Relaxed structures from a DFT study of C on Si's site near the interface of SiO2 on the polar faces of 4H-SiC

They can include metastable forms and reference structures, such as a clean host or a free molecule. Learned potentials proposed many of the starting structures, and made any amorphous part.

A periodic cell (C183H16O126Si239), relaxed in HSE06:
564
Lattice="10.6704 11.089 0 -11.524 11.089 0 -0.8096 0.6209 25.9901" pbc="T T T"
C 4.058 4.633 0.517
C 3.629 15.723 0.519
C 3.167 7.625 0.644
C 2.737 18.713 0.643
C 0.968 5.301 0.737
C -4.945 6.863 0.719
C 6.153 6.863 0.718
C -2.827 9.033 0.718
C 8.271 9.032 0.716
C -6.588 12.722 0.666
C 4.507 12.721 0.663
C 0.54 16.39 0.739
C 1.886 2.381 0.777
C -1.085 3.052 0.806
C -1.915 6.069 0.819
C 0.181 8.292 0.822
C -5.793 9.817 0.798
C 5.305 9.817 0.799
C -8.781 10.559 0.78
C 2.317 10.562 0.777
C -0.676 11.205 0.787
C 10.423 11.203 0.783
C -3.562 12.137 0.751
C 7.535 12.135 0.75
C 1.459 13.47 0.778
C -1.511 14.142 0.808
C -4.493 14.979 0.795
C 6.602 14.979 0.795
C -2.341 17.158 0.818
C -0.246 19.379 0.821
Si 2.75 5.852 1.184
Si -7.897 13.986 1.248
Si 3.199 13.986 1.248
Si 2.32 16.942 1.189
Si -6.225 8.086 1.348
Si 4.876 8.086 1.35
Si -4.065 10.328 1.289
Si 7.032 10.325 1.291
Si -5.79 16.218 1.307
Si 5.305 16.218 1.308
Si 0.606 3.58 1.4
Si -2.363 4.321 1.404
Si -0.228 6.586 1.45
Si -3.246 7.323 1.362
Si 1.894 8.82 1.36
Si -1.118 9.502 1.393
Si -7.064 11.043 1.379
Si 4.034 11.043 1.377
Si -10.066 11.751 1.397
Si 1.031 11.752 1.398
Si -4.926 13.266 1.372
Si 6.168 13.264 1.367
Si 0.179 14.669 1.402
Si -2.789 15.41 1.405
Si -3.672 18.411 1.361
Si 1.465 19.906 1.363
Si -1.545 20.59 1.391
Si -1.894 12.457 1.519
Si 9.205 12.455 1.514
Si -0.655 17.674 1.45
C 2.749 5.843 3.134
C 2.317 16.934 3.142
C -3.224 7.321 3.244
C -6.224 8.072 3.23
C 4.882 8.072 3.234
C 1.906 8.806 3.245
C -4.065 10.315 3.205
C 7.033 10.307 3.21
C -7.904 13.987 3.173
C 3.192 13.986 3.173
C -5.798 16.201 3.206
C 5.296 16.201 3.207
C -3.648 18.406 3.241
C 0.617 3.61 3.275
C -2.365 4.358 3.275
C -0.224 6.573 3.301
C -1.1 9.524 3.273
C -7.063 11.036 3.256
C 4.035 11.035 3.254
C -10.057 11.757 3.273
C 1.041 11.757 3.275
C 9.174 12.477 3.346
C -4.927 13.244 3.257
C 6.166 13.238 3.25
C 0.191 14.698 3.277
C -2.789 15.45 3.274
C -0.653 17.66 3.3
C 1.474 19.89 3.252
C -1.526 20.61 3.27
C -1.926 12.483 3.354
Si 2.34 4.126 3.829
Si 4.447 6.341 3.832
Si -4.509 8.573 3.844
Si 1.913 15.214 3.831
Si 4.015 17.43 3.835
Si 0.209 1.896 3.931
Si -0.655 4.845 3.901
Si -3.664 5.596 3.862
Si 1.496 7.072 3.859
Si -1.519 7.806 3.897
Si 6.599 8.563 3.858
Si -7.495 9.307 3.878
Si 3.609 9.306 3.877
Si 0.618 10.026 3.89
Si -2.374 10.755 3.912
Si 8.725 10.75 3.909
Si -5.354 11.521 3.875
Si 5.745 11.514 3.873
Si -8.341 12.269 3.866
Si 2.758 12.267 3.866
Si -0.217 12.985 3.932
Si -3.225 13.735 3.914
Si 7.869 13.723 3.899
Si -6.216 14.478 3.853
Si 4.881 14.475 3.852
Si -1.082 15.935 3.901
Si -4.087 16.685 3.862
Si 1.056 18.158 3.875
Si -1.945 18.892 3.896
Si 0.189 21.115 3.89
C 2.342 4.126 5.738
C 4.452 6.342 5.732
C -4.512 8.569 5.742
C -6.214 14.472 5.749
C 1.915 15.213 5.739
C -4.083 16.685 5.748
C 4.015 17.433 5.737
C 0.199 1.899 5.801
C -0.658 4.852 5.777
C -3.662 5.598 5.752
C 1.493 7.074 5.752
C -1.516 7.811 5.777
C 6.609 8.545 5.769
C -7.498 9.303 5.77
C 3.615 9.299 5.769
C 0.623 10.029 5.782
C -2.375 10.763 5.79
C 8.724 10.754 5.785
C -5.355 11.513 5.764
C 5.747 11.498 5.763
C -8.342 12.263 5.765
C 2.759 12.259 5.766
C -0.225 12.987 5.802
C -3.223 13.747 5.804
C 7.868 13.721 5.777
C 4.885 14.467 5.75
C -1.082 15.938 5.774
C 1.038 18.156 5.782
C -1.941 18.898 5.772
C 0.192 21.12 5.78
Si 0.638 3.631 6.384
Si -2.374 4.363 6.376
Si 2.763 5.844 6.385
Si -0.218 6.581 6.374
Si -3.237 7.33 6.366
Si -6.219 8.067 6.376
Si 4.895 8.06 6.379
Si 1.912 8.796 6.393
Si -1.087 9.537 6.403
Si -4.084 10.282 6.402
Si 7.021 10.267 6.404
Si -7.063 11.028 6.395
Si 4.04 11.023 6.396
Si -10.044 11.758 6.406
Si 1.056 11.757 6.407
Si -1.946 12.497 6.394
Si 9.151 12.484 6.388
Si -4.936 13.237 6.386
Si 6.159 13.221 6.381
Si -7.913 13.983 6.389
Si 3.185 13.98 6.39
Si 0.213 14.718 6.382
Si -2.788 15.49 6.408
Si -5.795 16.201 6.36
Si 5.295 16.2 6.364
Si 2.321 16.932 6.391
Si -0.687 17.657 6.41
Si -3.628 18.386 6.401
Si 1.469 19.883 6.397
Si -1.514 20.621 6.399
C -0.214 6.588 8.247
C -3.24 7.338 8.239
C -5.802 16.202 8.238
C 5.284 16.201 8.245
C 0.644 3.631 8.259
C -2.372 4.36 8.251
C 2.761 5.842 8.28
C 4.926 8.05 8.268
C -6.221 8.065 8.268
C 1.921 8.794 8.281
C -1.086 9.549 8.284
C 7.03 10.243 8.29
C -4.084 10.29 8.29
C -7.065 11.024 8.288
C 4.042 11.015 8.289
C -10.046 11.761 8.292
C 1.055 11.761 8.293
C -1.954 12.521 8.261
C 9.15 12.48 8.257
C -4.924 13.246 8.262
C 6.157 13.204 8.261
C -7.91 13.977 8.285
C 3.186 13.973 8.286
C 0.222 14.716 8.254
C -2.745 15.648 8.308
C 2.29 16.937 8.283
C -0.845 17.618 8.312
C -3.506 18.278 8.305
C 1.45 19.865 8.282
C -1.511 20.63 8.277
Si -1.06 3.107 8.848
Si -1.937 6.119 8.824
Si 6.558 14.943 8.834
Si -4.511 14.997 8.838
C -2.361 17.207 8.828
Si 1.053 5.35 8.911
Si -4.94 6.833 8.888
Si 3.209 7.56 8.916
Si 0.203 8.307 8.901
Si -2.801 9.052 8.903
Si -5.791 9.786 8.922
Si 5.32 9.774 8.922
Si -8.777 10.516 8.915
Si 2.336 10.522 8.916
Si -11.761 11.268 8.906
Si -0.666 11.287 8.908
Si -3.648 12.022 8.915
Si 7.455 11.99 8.916
Si 4.457 12.737 8.941
Si -6.636 12.752 8.94
Si -9.614 13.492 8.924
Si 1.484 13.491 8.924
Si -1.48 14.251 8.853
Si -7.49 15.699 8.916
Si 3.586 15.699 8.918
Si 0.567 16.434 8.915
Si -5.308 17.892 8.892
Si 2.747 18.653 8.916
Si -0.278 19.365 8.902
Si -3.195 20.089 8.905
C -2.366 17.191 10.444
C -1.045 3.094 10.707
C -1.936 6.122 10.67
C -1.466 14.18 10.704
C -4.548 14.937 10.679
C 6.554 14.936 10.682
C 1.052 5.344 10.817
C -4.934 6.831 10.782
C -7.908 7.567 10.817
C 3.196 7.567 10.817
C 0.195 8.297 10.788
C -2.802 9.047 10.794
C -5.79 9.785 10.822
C 5.312 9.781 10.822
C -8.772 10.523 10.8
C 2.329 10.524 10.802
C -11.765 11.276 10.794
C -0.667 11.276 10.794
C -3.646 12.015 10.82
C 7.452 12.009 10.821
C -9.616 13.5 10.827
C 1.481 13.499 10.826
C -7.486 15.698 10.82
C 3.608 15.698 10.819
C 0.624 16.425 10.811
C -5.36 17.914 10.777
C -0.239 19.387 10.781
C -3.222 20.134 10.788
C -6.646 12.739 10.863
C 4.453 12.738 10.866
Si -2.789 15.457 11.025
Si -2.367 4.355 11.087
Si -0.705 17.642 11.323
Si -3.627 18.372 11.317
Si -5.329 5.093 11.383
Si 2.764 5.844 11.45
Si -0.259 6.563 11.393
Si -3.217 7.301 11.383
Si -9.206 8.798 11.41
Si 1.899 8.799 11.414
Si -1.084 9.545 11.389
Si -4.078 10.283 11.434
Si 7.023 10.277 11.43
Si -10.053 11.765 11.404
Si 1.046 11.765 11.404
Si -1.935 12.517 11.443
Si -4.921 13.256 11.439
Si 6.179 13.252 11.446
Si -5.754 16.181 11.383
Si 2.333 16.93 11.445
Si -1.51 20.634 11.388
Si -1.511 1.426 11.45
Si 0.602 3.623 11.454
Si -6.2 8.061 11.459
Si 4.904 8.057 11.455
Si -7.078 10.998 11.475
Si 4.024 10.997 11.477
Si -7.924 13.991 11.497
Si 3.173 13.99 11.497
Si 0.176 14.71 11.452
C -2.36 4.339 12.81
C -2.777 15.465 12.756
C -0.727 17.62 13.233
C -3.61 18.353 13.223
C -5.283 5.081 13.261
C -0.287 6.533 13.292
C -3.199 7.27 13.277
C -9.223 8.796 13.282
C 1.879 8.796 13.287
C -1.082 9.562 13.257
C -4.079 10.284 13.32
C 7.021 10.279 13.315
C -10.049 11.768 13.259
C 1.049 11.768 13.259
C -5.706 16.173 13.258
C 2.353 16.947 13.347
C -1.507 20.65 13.251
C -1.516 1.452 13.425
C 0.562 3.627 13.405
C 2.784 5.859 13.353
C -6.181 8.057 13.398
C 4.921 8.053 13.392
C -7.079 10.982 13.396
C 4.02 10.979 13.399
C -1.942 12.55 13.413
C -4.901 13.275 13.365
C 6.193 13.266 13.377
C 0.136 14.717 13.399
C -7.941 14.013 13.458
C 3.154 14.011 13.457
Si -0.906 4.794 13.838
Si -3.462 5.437 13.784
Si -1.504 7.817 13.838
Si -3.164 13.991 13.821
Si -1.331 15.891 13.804
Si -3.883 16.535 13.753
Si -1.928 18.901 13.806
Si -2.743 2.882 13.868
Si -6.547 6.299 13.912
Si 4.556 6.298 13.913
Si 1.42 7.072 13.889
Si 6.672 8.518 13.922
Si -10.481 10.047 13.875
Si 0.617 10.047 13.876
Si -2.37 10.782 13.919
Si 8.729 10.772 13.919
Si 0.978 18.156 13.858
Si 0.223 1.874 13.987
Si 2.245 4.198 14.037
Si -4.435 8.529 13.952
Si -7.546 9.215 14.024
Si 3.558 9.213 14.026
Si -5.353 11.525 13.955
Si 5.744 11.517 13.958
Si -8.364 12.238 13.956
Si 2.733 12.236 13.956
Si -0.204 12.965 13.984
Si -6.172 14.507 13.951
Si 4.92 14.504 13.954
Si 1.817 15.286 14.033
C -2.38 4.408 15.126
C -2.803 15.503 15.081
H 1.261 7.143 15.336
H 0.783 18.206 15.304
O -1.977 19.014 15.438
O -6.308 6.164 15.539
O 4.792 6.161 15.54
O -1.56 7.948 15.467
O -10.43 10.213 15.519
O 0.669 10.213 15.52
O -2.363 10.518 15.549
O 8.734 10.495 15.546
O 0.424 1.656 15.647
O 7.006 8.529 15.551
O -4.107 8.567 15.581
O -7.78 8.941 15.641
O 3.329 8.935 15.643
O -5.462 11.545 15.571
O 5.641 11.532 15.575
O -8.575 12.116 15.585
O 2.522 12.116 15.585
O -0.004 12.745 15.643
O -6.006 14.721 15.58
O 5.08 14.72 15.584
O 1.563 15.568 15.649
O 1.988 4.486 15.652
Si -2.611 9.008 16.115
Si -3.029 20.067 16.096
H -2.398 4.448 16.21
Si -9.998 11.631 16.21
Si 1.098 11.632 16.21
H -2.82 15.53 16.166
Si -6.339 16.004 16.508
Si 4.753 16.007 16.508
H -0.704 1.766 17.084
Si 2.399 5.136 17.087
O 2.443 6.75 17.081
Si -8.032 8.247 17.1
Si 3.074 8.246 17.104
Si -5.313 11.842 17.136
Si 5.791 11.838 17.138
H -1.135 12.85 17.081
Si 1.966 16.228 17.081
O 2 17.843 17.062
O -4.081 12.862 17.327
O 7.02 12.865 17.323
O -7.646 15.658 17.391
O 3.446 15.67 17.395
O -4.832 5.28 17.642
O -5.257 16.368 17.644
O -2.349 8.949 17.682
O 4.457 12.549 17.736
O -6.646 12.555 17.734
O -2.771 20.009 17.663
O -6.578 8.187 17.789
O 4.528 8.192 17.793
O -5.047 10.406 17.849
O -9.877 11.491 17.81
O 1.217 11.491 17.811
O -1.084 1.549 17.944
O 6.065 10.406 17.854
O -1.513 12.633 17.942
O -9.028 9.094 18.054
O 2.075 9.097 18.052
O 1.509 4.594 18.323
O 1.078 15.687 18.32
Si -2.922 13.244 18.383
Si 8.176 13.248 18.382
O -2.388 3.781 18.506
O -2.814 14.866 18.504
Si -5.531 9.07 18.629
Si 5.574 9.072 18.634
O -2.155 6.482 18.703
O -2.579 17.562 18.706
Si -2.714 7.989 18.925
Si -9.622 10.32 18.93
Si 1.475 10.319 18.928
Si -3.137 19.07 18.92
O -4.325 8.074 19.027
O -4.746 19.162 19.032
Si -6.978 13.308 19.133
Si 4.12 13.309 19.131
Si -5.227 5.04 19.236
Si -5.653 16.127 19.238
O -8.538 13.697 19.273
O 2.56 13.702 19.264
O -6.049 14.576 19.404
O 5.05 14.576 19.4
Si -2.41 5.075 19.48
Si -2.836 16.157 19.481
Si 1.883 3.715 19.646
Si 1.456 14.807 19.642
H -6.277 5.937 19.708
O 0.069 10.017 19.654
H -6.702 17.026 19.71
O -0.357 21.114 19.656
O -3.349 12.55 19.781
O 7.746 12.552 19.779
O -6.235 9.557 19.984
O 4.867 9.563 19.986
O -3.886 5.232 20.122
O -8.585 10.659 20.147
O 2.512 10.659 20.146
O -4.312 16.316 20.124
O 0.526 3.015 20.181
O 0.102 14.103 20.179
O -2.476 19.687 20.242
O -2.054 8.595 20.253
O -6.566 12.254 20.274
O 4.527 12.258 20.278
O -1.321 4.852 20.644
O -1.748 15.935 20.646
Si -7.038 10.768 20.661
Si 4.058 10.77 20.662
Si -1.008 9.685 20.811
Si -1.436 20.777 20.81
O 2.434 4.658 20.873
O 2.008 15.749 20.87
Si -0.516 3.6 21.287
O -1.851 10.972 21.309
O 9.242 10.973 21.308
Si -2.848 12.251 21.28
Si 8.246 12.253 21.278
Si -0.94 14.685 21.287
O -1.552 2.457 21.733
O -1.974 13.543 21.735
O 1.059 6.696 21.769
O 0.631 17.785 21.767
O -0.243 9.006 22.068
O -0.673 20.095 22.066
Si 1.657 5.243 22.176
O -6.577 10.687 22.213
O 4.517 10.689 22.215
O -4.172 12.027 22.207
O 6.922 12.029 22.205
Si 1.231 16.333 22.174
O 0.413 4.217 22.483
O -0.01 15.304 22.482
Si 0.198 7.632 22.768
Si -0.231 18.721 22.766
Si -5.472 11.53 23.064
Si 5.623 11.531 23.064
O -1.12 6.788 23.227
O -1.547 17.875 23.226
O 2.536 5.488 23.513
O 2.109 16.58 23.511
O -6.3 12.657 23.844
O 4.797 12.659 23.844
O 0.719 19.012 24.05
O -2.266 4.462 24.133
O 1.147 7.922 24.053
O -2.692 15.551 24.135
O -1.342 2.034 24.342
O -6.026 5.997 24.332
O -7.166 8.187 24.293
O -4.425 8.249 24.311
O 3.932 8.188 24.291
O -4.932 10.653 24.296
O 6.165 10.653 24.294
O -1.77 13.122 24.344
O -7.398 14.788 24.251
O 3.695 14.79 24.251
O -6.452 17.087 24.33
O -4.851 19.339 24.31
O -8.719 10.119 24.358
O 2.377 10.119 24.357
O -2.388 10.38 24.366
O -11.098 11.254 24.36
O -0.002 11.254 24.361
O -8.894 12.673 24.394
O 2.201 12.673 24.389
O -2.814 21.47 24.364
Si -1.505 5.877 24.497
Si -1.93 16.965 24.497
Si -7.845 16.262 24.621
Si 3.25 16.264 24.621
Si -5.784 7.518 24.843
Si 5.314 7.518 24.842
Si -8.662 8.565 24.784
Si 2.437 8.566 24.784
Si -7.439 13.291 24.77
Si 3.655 13.292 24.768
Si -3.786 9.678 24.853
Si 7.311 9.679 24.852
Si -9.598 11.325 24.929
Si 1.498 11.326 24.927
Si -1.468 11.632 24.915
Si 9.631 11.632 24.912
Si -2.301 3.123 25.075
Si -2.728 14.212 25.077
O -0.098 5.666 25.317
O -0.524 16.756 25.318
O -2.541 6.766 25.378
O -4.078 13.234 25.367
O 7.021 13.231 25.365
O -2.966 17.855 25.377
H 0.994 3.01 25.673
H -0.648 8.869 25.717
H -6.632 10.449 25.696
H 4.467 10.448 25.696
H 0.566 14.099 25.674
H -5.274 15.584 25.691
H 5.821 15.587 25.691
H -1.072 19.956 25.717
